Relaxed structures: P63/mmc Ti(0001) on C2221 Y3TaO7(110)

14 cells of Ti(0001) on 2 of Y3TaO7(110), with [5-4-10] along [001]; the film is strained by −4.2% and −4.3% in the plane and +2.8% along its normal. The learned potential PET-MAD placed the film on the substrate, for up to three pairs of terminations. DFT then relaxed up to 6 Å on each side of the interface, with the rest of the substrate held and the rest of the film rigid, and the same atoms of each slab alone.

The interface (O84Ta12Ti70Y36), relaxed in r2SCAN+rVV10:
202
Lattice="0 7.4245 0 -12.8481 0 0 0 0 43.2" pbc="T T F"
O -9.116 2.911 7.149
O -2.692 2.911 7.149
O -6.574 3.998 8.322
O -0.15 3.998 8.322
O -6.636 7.154 8.309
O -0.212 7.154 8.309
O -9.013 5.577 8.417
O -2.589 5.577 8.417
O -10.273 0.383 8.588
O -3.849 0.383 8.588
Ta -8.492 3.655 8.62
Ta -2.068 3.655 8.62
Y -11.876 1.955 8.758
Y -5.452 1.955 8.758
Y -11.462 5.593 8.76
Y -5.038 5.593 8.76
Ta -8.443 7.366 8.946
Ta -2.019 7.366 8.946
O -7.814 1.823 9.291
O -1.39 1.823 9.291
O -10.462 3.604 9.37
O -4.038 3.604 9.37
O -8.305 3.871 10.823
O -1.881 3.871 10.823
O -8.434 7.16 10.79
O -2.01 7.16 10.79
O -11.773 1.746 10.886
O -5.349 1.746 10.886
O -11.733 5.653 10.942
O -5.309 5.653 10.942
Y -7.485 1.853 11.61
Y -1.061 1.853 11.61
Y -10.441 3.727 11.61
Y -4.017 3.727 11.61
Y -7.357 5.468 12.018
Y -0.933 5.468 12.018
Y -10.739 0 12.065
Y -4.315 0 12.065
O -9.542 1.867 12.635
O -3.118 1.867 12.635
O -9.446 5.568 12.69
O -3.022 5.568 12.69
O -6.532 0.188 12.894
O -0.108 0.188 12.894
O -6.658 3.405 12.99
O -0.234 3.405 12.99
O -10.857 7.236 14.388
O -4.433 7.236 14.388
O -10.906 4.02 14.539
O -4.482 4.02 14.539
O -6.94 5.568 14.474
O -0.516 5.568 14.474
Ta -12.794 0 14.888
Ta -6.37 0 14.888
Y -9.802 1.91 14.88
Y -3.378 1.91 14.88
Ta -12.786 3.712 14.876
Ta -6.362 3.712 14.876
Y -9.354 5.622 14.885
Y -2.93 5.622 14.885
O -8.249 0.308 15.226
O -1.825 0.308 15.226
O -12.216 1.856 15.291
O -5.792 1.856 15.291
O -8.299 3.524 15.376
O -1.875 3.524 15.376
O -12.498 7.117 16.774
O -6.074 7.117 16.774
O -12.624 3.9 16.87
O -6.2 3.9 16.87
O -9.71 1.856 17.075
O -3.286 1.856 17.075
O -9.627 5.568 17.134
O -3.203 5.568 17.134
Y -11.814 1.802 17.706
Y -5.39 1.802 17.706
Y -8.414 3.712 17.759
Y -1.99 3.712 17.759
Y -8.64 0 18.076
Y -2.216 0 18.076
Y -11.663 5.515 18.128
Y -5.239 5.515 18.128
O -7.426 1.856 18.701
O -1.002 1.856 18.701
O -7.343 5.568 18.76
O -0.919 5.568 18.76
O -10.853 0.188 18.964
O -4.429 0.188 18.964
O -10.979 3.405 19.06
O -4.555 3.405 19.06
O -8.769 7.203 20.499
O -2.333 7.226 20.471
O -8.787 3.978 20.581
O -2.377 3.982 20.564
O -11.239 5.574 20.575
O -4.832 5.563 20.574
Y -1.277 1.922 20.928
Ta -4.26 3.693 20.948
Y -7.25 5.563 20.919
Y -0.822 5.57 20.937
Ta -10.698 0.016 20.979
Ta -4.246 0 20.955
Y -7.752 1.874 20.965
Ta -10.677 3.702 20.951
O -10.13 1.856 21.312
O -12.599 0.276 21.353
O -6.143 0.285 21.363
O -3.676 1.852 21.39
O -6.185 3.433 21.397
O -12.595 3.509 21.392
O -10.473 7.222 22.93
O -4.007 7.161 22.929
O -10.493 3.879 22.993
O -4.109 3.941 22.971
O -1.173 1.974 23.108
O -7.467 5.537 23.094
O -1.105 5.541 23.133
O -7.667 1.79 23.197
Y -3.23 1.916 23.807
Y -6.384 3.619 23.77
Y -6.24 7.365 23.788
Y -0.146 0.014 23.892
Y -12.688 3.733 23.864
Y -9.703 1.843 24.028
Y -9.499 5.625 24.148
Y -3.121 5.525 24.248
O -5.272 1.889 24.963
O -11.979 1.634 25.069
O -11.733 5.632 25.148
O -2.071 0.535 25.215
O -5.546 5.201 25.244
O -7.698 7.243 25.381
Ti -0.875 1.844 26.418
Ti -7.208 5.587 26.519
Ti -6.416 1.04 26.629
Ti -3.711 1.233 26.632
Ti -5.262 3.481 26.59
Ti -11.593 7.226 26.609
Ti -9.031 0.329 26.822
Ti -10.911 2.35 26.778
Ti -8.328 3.088 26.83
Ti 0 4.858 26.758
Ti -2.522 3.999 26.862
Ti -10.183 4.977 26.855
Ti -4.533 6.076 26.912
Ti -1.907 6.675 26.866
Ti -12.561 2.97 28.831
Ti -0.442 0.351 28.857
Ti -2.343 2.298 28.932
Ti -6.883 4.073 28.905
Ti -8.769 6.051 28.946
Ti -6.153 6.745 28.929
Ti -5.118 1.901 29.013
Ti -10.599 0.802 29.111
Ti -7.873 1.411 29.073
Ti -9.783 3.48 29.149
Ti -4.194 4.498 29.073
Ti -11.582 5.658 29.121
Ti -1.473 5.105 29.151
Ti -3.345 7.206 29.161
Ti -9.118 0.322 31.465
Ti -6.365 0.852 31.465
Ti -3.612 1.382 31.465
Ti -0.859 1.913 31.465
Ti -10.954 2.443 31.465
Ti -8.2 2.973 31.465
Ti -5.447 3.504 31.465
Ti -2.694 4.034 31.465
Ti -12.789 4.564 31.465
Ti -10.036 5.095 31.465
Ti -7.283 5.625 31.465
Ti -4.529 6.155 31.465
Ti -1.776 6.686 31.465
Ti -11.871 7.216 31.465
Ti -0.556 0.318 33.871
Ti -10.651 0.848 33.871
Ti -7.898 1.378 33.871
Ti -5.145 1.909 33.871
Ti -2.391 2.439 33.871
Ti -12.486 2.969 33.871
Ti -9.733 3.5 33.871
Ti -6.98 4.03 33.871
Ti -4.227 4.56 33.871
Ti -1.474 5.091 33.871
Ti -11.569 5.621 33.871
Ti -8.815 6.151 33.871
Ti -6.062 6.682 33.871
Ti -3.309 7.212 33.871
Ti -9.122 0.316 36.108
Ti -6.369 0.847 36.108
Ti -3.616 1.377 36.108
Ti -0.863 1.907 36.108
Ti -10.958 2.437 36.108
Ti -8.204 2.968 36.108
Ti -5.451 3.498 36.108
Ti -2.698 4.028 36.108
Ti -12.793 4.559 36.108
Ti -10.04 5.089 36.108
Ti -7.287 5.619 36.108
Ti -4.534 6.15 36.108
Ti -1.78 6.68 36.108
Ti -11.875 7.21 36.108

The strained slab of P63/mmc Ti(0001) alone (Ti70), relaxed in r2SCAN+rVV10:
70
Lattice="0 7.4245 0 -12.8481 0 0 0 0 22.4" pbc="T T F"
Ti -9.102 0.324 6.501
Ti -6.348 0.855 6.501
Ti -3.595 1.385 6.501
Ti -0.842 1.915 6.501
Ti -10.937 2.446 6.501
Ti -8.184 2.976 6.501
Ti -5.431 3.506 6.501
Ti -2.678 4.037 6.501
Ti -12.773 4.567 6.501
Ti -10.019 5.097 6.501
Ti -7.266 5.628 6.501
Ti -4.513 6.158 6.501
Ti -1.76 6.688 6.501
Ti -11.855 7.218 6.501
Ti -0.552 0.344 8.742
Ti -10.647 0.874 8.742
Ti -7.894 1.405 8.742
Ti -5.14 1.935 8.742
Ti -2.387 2.465 8.742
Ti -12.482 2.995 8.742
Ti -9.729 3.526 8.742
Ti -6.976 4.056 8.742
Ti -4.223 4.586 8.742
Ti -1.47 5.117 8.742
Ti -11.564 5.647 8.742
Ti -8.811 6.177 8.742
Ti -6.058 6.708 8.742
Ti -3.305 7.238 8.742
Ti -9.119 0.325 11.196
Ti -6.366 0.855 11.196
Ti -3.613 1.386 11.196
Ti -0.859 1.916 11.196
Ti -10.954 2.446 11.196
Ti -8.201 2.977 11.196
Ti -5.448 3.507 11.196
Ti -2.695 4.037 11.196
Ti -12.79 4.568 11.196
Ti -10.037 5.098 11.196
Ti -7.283 5.628 11.196
Ti -4.53 6.159 11.196
Ti -1.777 6.689 11.196
Ti -11.872 7.219 11.196
Ti -0.557 0.321 13.602
Ti -10.652 0.852 13.602
Ti -7.898 1.382 13.602
Ti -5.145 1.912 13.602
Ti -2.392 2.442 13.602
Ti -12.487 2.973 13.602
Ti -9.734 3.503 13.602
Ti -6.981 4.033 13.602
Ti -4.228 4.564 13.602
Ti -1.474 5.094 13.602
Ti -11.569 5.624 13.602
Ti -8.816 6.155 13.602
Ti -6.063 6.685 13.602
Ti -3.31 7.215 13.602
Ti -9.123 0.32 15.839
Ti -6.37 0.85 15.839
Ti -3.617 1.38 15.839
Ti -0.863 1.911 15.839
Ti -10.958 2.441 15.839
Ti -8.205 2.971 15.839
Ti -5.452 3.502 15.839
Ti -2.699 4.032 15.839
Ti -12.794 4.562 15.839
Ti -10.041 5.092 15.839
Ti -7.287 5.623 15.839
Ti -4.534 6.153 15.839
Ti -1.781 6.683 15.839
Ti -11.876 7.214 15.839

The interface (O84Ta12Ti70Y36), relaxed in r2SCAN+rVV10:
202
Lattice="0 7.4245 0 -12.8481 0 0 0 0 43.2" pbc="T T F"
O -10.548 3.737 7.453
O -4.124 3.737 7.453
O -7.382 1.874 7.601
O -0.958 1.874 7.601
O -7.415 5.501 7.81
O -0.991 5.501 7.81
Y -9.498 1.954 8.161
Y -3.074 1.954 8.161
Y -12.584 3.684 8.308
Y -6.16 3.684 8.308
Y -9.423 5.281 8.571
Y -2.999 5.281 8.571
Y -6.603 7.416 8.649
Y -0.179 7.416 8.649
O -11.543 1.722 9.221
O -5.119 1.722 9.221
O -11.442 5.785 9.191
O -5.018 5.785 9.191
O -8.778 0.171 9.429
O -2.354 0.171 9.429
O -8.801 3.376 9.585
O -2.377 3.376 9.585
O -6.569 3.981 10.967
O -0.145 3.981 10.967
O -9.032 5.548 11.038
O -2.607 5.548 11.038
O -6.606 7.205 10.964
O -0.182 7.205 10.964
Y -11.878 1.871 11.406
Y -5.454 1.871 11.406
Y -11.466 5.624 11.389
Y -5.042 5.624 11.389
Ta -8.531 7.417 11.433
Ta -2.107 7.417 11.433
Ta -8.446 3.713 11.457
Ta -2.022 3.713 11.457
O -7.907 1.852 11.844
O -1.483 1.852 11.844
O -10.393 0.242 11.879
O -3.969 0.242 11.879
O -10.393 3.516 11.927
O -3.97 3.516 11.927
O -8.177 7.117 13.317
O -1.753 7.117 13.317
O -8.303 3.9 13.413
O -1.879 3.9 13.413
O -11.813 1.856 13.617
O -5.388 1.856 13.617
O -11.73 5.568 13.676
O -5.306 5.568 13.676
Y -7.493 1.802 14.249
Y -1.069 1.802 14.249
Y -10.516 3.712 14.301
Y -4.092 3.712 14.301
Y -10.742 0 14.619
Y -4.318 0 14.619
Y -7.341 5.515 14.671
Y -0.917 5.515 14.671
O -9.528 1.856 15.243
O -3.105 1.856 15.243
O -9.446 5.568 15.302
O -3.022 5.568 15.302
O -6.532 0.188 15.507
O -0.108 0.188 15.507
O -6.658 3.405 15.603
O -0.234 3.405 15.603
O -10.857 7.236 17.001
O -4.433 7.236 17.001
O -6.94 5.568 17.086
O -0.516 5.568 17.086
O -10.906 4.02 17.151
O -4.482 4.02 17.151
Ta -12.794 0 17.501
Ta -6.37 0 17.501
Y -9.802 1.91 17.492
Y -3.378 1.91 17.492
Ta -12.786 3.712 17.489
Ta -6.362 3.712 17.489
Y -9.354 5.622 17.497
Y -2.93 5.622 17.497
O -8.249 0.308 17.839
O -1.825 0.308 17.839
O -12.216 1.856 17.904
O -5.792 1.856 17.904
O -8.299 3.524 17.989
O -1.875 3.524 17.989
O -12.498 7.117 19.387
O -6.074 7.117 19.387
O -12.624 3.9 19.483
O -6.2 3.9 19.483
O -3.237 1.784 19.671
O -9.706 1.871 19.693
O -9.635 5.581 19.723
O -3.162 5.591 19.735
Y -11.84 1.869 20.322
Y -5.279 1.832 20.395
Y -8.436 3.716 20.431
Y -2.033 3.676 20.372
Y -8.502 0.018 20.481
Y -11.67 5.489 20.732
Y -5.225 5.512 20.697
Y -2.191 7.394 20.73
O -7.308 1.833 21.311
O -7.373 5.629 21.283
O -1.024 1.857 21.403
O -10.86 0.2 21.469
O -0.919 5.467 21.494
O -4.418 0.146 21.629
O -10.979 3.461 21.66
O -4.16 3.475 21.655
O -8.652 3.829 22.828
O -5.187 5.438 22.942
O -8.683 7.349 22.891
O -11.144 5.625 23.136
O -2.316 7.145 23.084
Ta -10.598 0.089 23.341
Y -7.686 1.862 23.52
Y -7.417 5.596 23.453
Ta -10.562 3.739 23.581
Ta -4.223 3.798 23.646
Ta -4.215 7.181 23.618
Y -1.391 1.825 23.69
Y -0.691 5.644 23.693
O -3.928 1.786 23.819
O -2.291 3.998 23.802
O -12.422 0.475 23.888
O -10.003 1.907 24.046
O -12.496 3.393 24.002
O -6.165 0.148 24.071
O -5.933 3.299 24.703
O -3.952 5.531 24.965
O -10.278 7.042 25.273
Ti -4.142 1.87 25.863
Ti -11.942 0.626 25.976
Ti -12.523 3.394 26.021
Ti -2.479 4.144 25.986
Ti -6.228 7.302 26.038
Ti -9.748 2.907 26.349
Ti -5.188 4.572 26.359
Ti -10.716 5.451 26.379
Ti -8.885 0.257 26.53
Ti -6.923 2.44 26.481
Ti -3.313 6.742 26.47
Ti -7.996 5.088 26.623
Ti -1.563 1.392 26.75
Ti -0.673 6.067 26.797
Ti -4.645 0.382 28.589
Ti -7.345 0.793 28.749
Ti -10.158 1.339 28.653
Ti -12.764 1.864 28.724
Ti -2.887 2.483 28.691
Ti -5.513 2.969 28.694
Ti -8.263 3.413 28.726
Ti -11.049 4.023 28.713
Ti -0.935 4.352 28.703
Ti -3.593 5.12 28.714
Ti -6.358 5.645 28.664
Ti -11.869 6.666 28.741
Ti -9.214 6.094 28.822
Ti -1.901 7.218 28.925
Ti -8.873 0.285 31.163
Ti -11.627 0.815 31.163
Ti -1.532 1.345 31.163
Ti -4.285 1.876 31.163
Ti -7.038 2.406 31.163
Ti -9.791 2.937 31.163
Ti -12.544 3.467 31.163
Ti -2.45 3.997 31.163
Ti -5.203 4.527 31.163
Ti -7.956 5.058 31.163
Ti -10.709 5.588 31.163
Ti -0.614 6.118 31.163
Ti -3.367 6.649 31.163
Ti -6.12 7.179 31.163
Ti -4.588 0.281 33.569
Ti -7.341 0.811 33.569
Ti -10.094 1.342 33.569
Ti 0.001 1.872 33.569
Ti -2.752 2.402 33.569
Ti -5.505 2.933 33.569
Ti -8.258 3.463 33.569
Ti -11.012 3.993 33.569
Ti -0.917 4.524 33.569
Ti -3.67 5.054 33.569
Ti -6.423 5.584 33.569
Ti -9.176 6.115 33.569
Ti -11.929 6.645 33.569
Ti -1.835 7.175 33.569
Ti -8.87 0.279 35.805
Ti -11.623 0.81 35.805
Ti -1.528 1.34 35.805
Ti -4.281 1.87 35.805
Ti -7.034 2.401 35.805
Ti -9.787 2.931 35.805
Ti -12.54 3.461 35.805
Ti -2.446 3.992 35.805
Ti -5.199 4.522 35.805
Ti -7.952 5.052 35.805
Ti -10.705 5.582 35.805
Ti -0.61 6.113 35.805
Ti -3.363 6.643 35.805
Ti -6.116 7.174 35.805
